Relaxed structures from a DFT study of gaseous RhOI; name: iodooxorhodium

They can include metastable forms and fragments. An ion may have rearranged or come apart. Learned potentials proposed many of the starting structures.

The neutral form of RhOI (1 I, 1 O and 1 Rh atoms, triplet), relaxed in ωB97X-D3(BJ):
3
pbc="F F F"
Rh 0.233 -0.689 0.059
O 1.575 0.116 0.589
I -1.808 0.573 -0.647

The cation of RhOI (1 I, 1 O and 1 Rh atoms, charge +1, quartet), relaxed in ωB97X-D3(BJ):
3
pbc="F F F"
Rh 0.312 -0.834 0.122
O 1.373 0.38 0.489
I -1.686 0.454 -0.611

The anion of RhOI (1 I, 1 O and 1 Rh atoms, charge -1, quartet), relaxed in ωB97X-D3(BJ):
3
pbc="F F F"
Rh 0.287 -0.051 0.107
O 1.896 -0.318 0.709
I -2.183 0.37 -0.816
